Relaxed structures: Fm-3m Ag(111) on P63/mmc WS2(0001)

9 cells of Ag(111) on 7 of WS2(0001), with [1-10] along [5-4-10]; the film is strained by −3.2% and −3.2% in the plane and +2.7% along its normal. The learned potential PET-MAD placed the film on the substrate, for up to three pairs of terminations. DFT then relaxed up to 6 Å on each side of the interface, with the rest of the substrate held and the rest of the film rigid, and the same atoms of each slab alone.

The interface (Ag45S56W28), relaxed in r2SCAN+rVV10:
129
Lattice="-1.5837 8.2292 0 -6.3348 -5.4861 0 0 0 48" pbc="T T F"
S -6.334 -1.83 6.994
S -3.166 -1.83 6.994
S -4.75 0.913 6.994
S -1.583 0.913 6.994
S -6.334 3.656 6.994
S -3.166 3.656 6.994
S -1.583 6.4 6.994
W -6.335 -3.659 8.556
W -4.752 -0.916 8.556
W -1.584 -0.916 8.556
W -6.335 1.827 8.556
W -3.168 1.827 8.556
W -4.752 4.57 8.556
W -1.584 4.57 8.556
S -6.335 -1.829 10.118
S -3.167 -1.829 10.118
S -4.751 0.914 10.118
S -1.584 0.914 10.118
S -6.335 3.657 10.118
S -3.167 3.657 10.118
S -1.584 6.4 10.118
S -6.335 -3.657 13.171
S -4.751 -0.914 13.171
S -1.584 -0.914 13.171
S -6.335 1.829 13.171
S -3.167 1.829 13.171
S -4.751 4.572 13.171
S -1.584 4.572 13.171
W -6.335 -1.829 14.733
W -3.167 -1.829 14.733
W -4.751 0.914 14.733
W -1.584 0.914 14.733
W -6.335 3.657 14.733
W -3.167 3.657 14.733
W -1.584 6.401 14.733
S -6.335 -3.657 16.295
S -4.751 -0.914 16.295
S -1.584 -0.914 16.295
S -6.335 1.829 16.295
S -3.167 1.829 16.295
S -4.751 4.572 16.295
S -1.584 4.572 16.295
S -6.335 -1.829 19.381
S -3.167 -1.829 19.381
S -4.751 0.914 19.381
S -1.584 0.914 19.381
S -6.335 3.657 19.381
S -3.167 3.657 19.381
S -1.584 6.401 19.381
W -6.335 -3.657 20.942
W -4.751 -0.914 20.942
W -1.584 -0.914 20.942
W -6.335 1.829 20.942
W -3.167 1.829 20.942
W -4.751 4.572 20.942
W -1.584 4.572 20.942
S -6.335 -1.829 22.504
S -3.167 -1.829 22.504
S -4.751 0.914 22.504
S -1.584 0.914 22.504
S -6.335 3.657 22.504
S -3.167 3.657 22.504
S -1.584 6.401 22.504
S -6.337 -3.66 25.559
S -4.748 -0.915 25.562
S -1.585 -0.916 25.56
S -6.334 1.824 25.56
S -3.17 1.825 25.564
S -4.751 4.567 25.559
S -1.584 4.569 25.559
W -6.333 -1.831 27.122
W -3.166 -1.836 27.125
W -4.753 0.91 27.131
W -1.584 0.911 27.127
W -6.337 3.652 27.123
W -3.167 3.653 27.126
W -1.586 6.397 27.123
S -6.333 -3.652 28.692
S -4.747 -0.923 28.698
S -1.586 -0.919 28.697
S -6.348 1.831 28.698
S -3.166 1.83 28.7
S -4.754 4.561 28.695
S -1.578 4.574 28.697
Ag -6.222 -3.333 31.417
Ag -4.13 -1.471 31.44
Ag -7.25 2.169 31.44
Ag -5.144 4.026 31.428
Ag -6.759 -0.575 31.462
Ag -1.996 0.322 31.474
Ag -4.628 1.271 31.491
Ag -2.516 3.075 31.48
Ag -3.045 5.836 31.476
Ag -6.737 3.701 33.841
Ag -5.689 -1.794 33.852
Ag -3.578 0.04 33.873
Ag -6.219 0.953 33.871
Ag -1.459 1.867 33.864
Ag -4.106 2.791 33.872
Ag -1.992 4.612 33.877
Ag -4.633 5.534 33.857
Ag -2.513 7.359 33.869
Ag -4.639 -3.05 36.265
Ag -2.527 -1.221 36.265
Ag -5.167 -0.307 36.265
Ag -0.416 0.608 36.265
Ag -3.055 1.522 36.265
Ag -5.695 2.436 36.265
Ag -0.944 3.351 36.265
Ag -3.583 4.265 36.265
Ag -1.471 6.094 36.265
Ag -6.222 -3.359 38.673
Ag -4.11 -1.53 38.673
Ag -6.75 -0.616 38.673
Ag -1.999 0.299 38.673
Ag -4.638 1.213 38.673
Ag -7.278 2.127 38.673
Ag -2.527 3.042 38.673
Ag -5.166 3.956 38.673
Ag -3.054 5.785 38.673
Ag -5.694 -1.833 41.108
Ag -3.583 -0.004 41.108
Ag -6.222 0.91 41.108
Ag -1.471 1.825 41.108
Ag -4.111 2.739 41.108
Ag -6.75 3.653 41.108
Ag -1.999 4.568 41.108
Ag -4.639 5.482 41.108
Ag -2.527 7.311 41.108

The strained slab of Fm-3m Ag(111) alone (Ag45), relaxed in r2SCAN+rVV10:
45
Lattice="-1.5837 8.2292 0 -6.3348 -5.4861 0 0 0 23.04" pbc="T T F"
Ag -6.22 -3.321 6.677
Ag -4.108 -1.493 6.677
Ag -6.747 -0.578 6.677
Ag -1.996 0.336 6.677
Ag -4.636 1.25 6.677
Ag -7.275 2.165 6.677
Ag -2.524 3.079 6.677
Ag -5.164 3.993 6.677
Ag -3.052 5.822 6.677
Ag -5.69 -1.797 9.112
Ag -3.579 0.032 9.112
Ag -6.218 0.946 9.112
Ag -1.467 1.861 9.112
Ag -4.107 2.775 9.112
Ag -6.746 3.689 9.112
Ag -1.995 4.604 9.112
Ag -4.635 5.518 9.112
Ag -2.523 7.347 9.112
Ag -4.635 -3.016 11.52
Ag -2.524 -1.188 11.52
Ag -5.163 -0.273 11.52
Ag -0.412 0.641 11.52
Ag -3.052 1.555 11.52
Ag -5.691 2.47 11.52
Ag -0.94 3.384 11.52
Ag -3.58 4.299 11.52
Ag -1.468 6.127 11.52
Ag -6.218 -3.325 13.928
Ag -4.107 -1.496 13.928
Ag -6.746 -0.582 13.928
Ag -1.995 0.332 13.928
Ag -4.635 1.247 13.928
Ag -7.274 2.161 13.928
Ag -2.523 3.075 13.928
Ag -5.163 3.99 13.928
Ag -3.051 5.818 13.928
Ag -5.691 -1.799 16.363
Ag -3.579 0.03 16.363
Ag -6.219 0.944 16.363
Ag -1.468 1.858 16.363
Ag -4.107 2.773 16.363
Ag -6.747 3.687 16.363
Ag -1.996 4.601 16.363
Ag -4.635 5.516 16.363
Ag -2.524 7.344 16.363
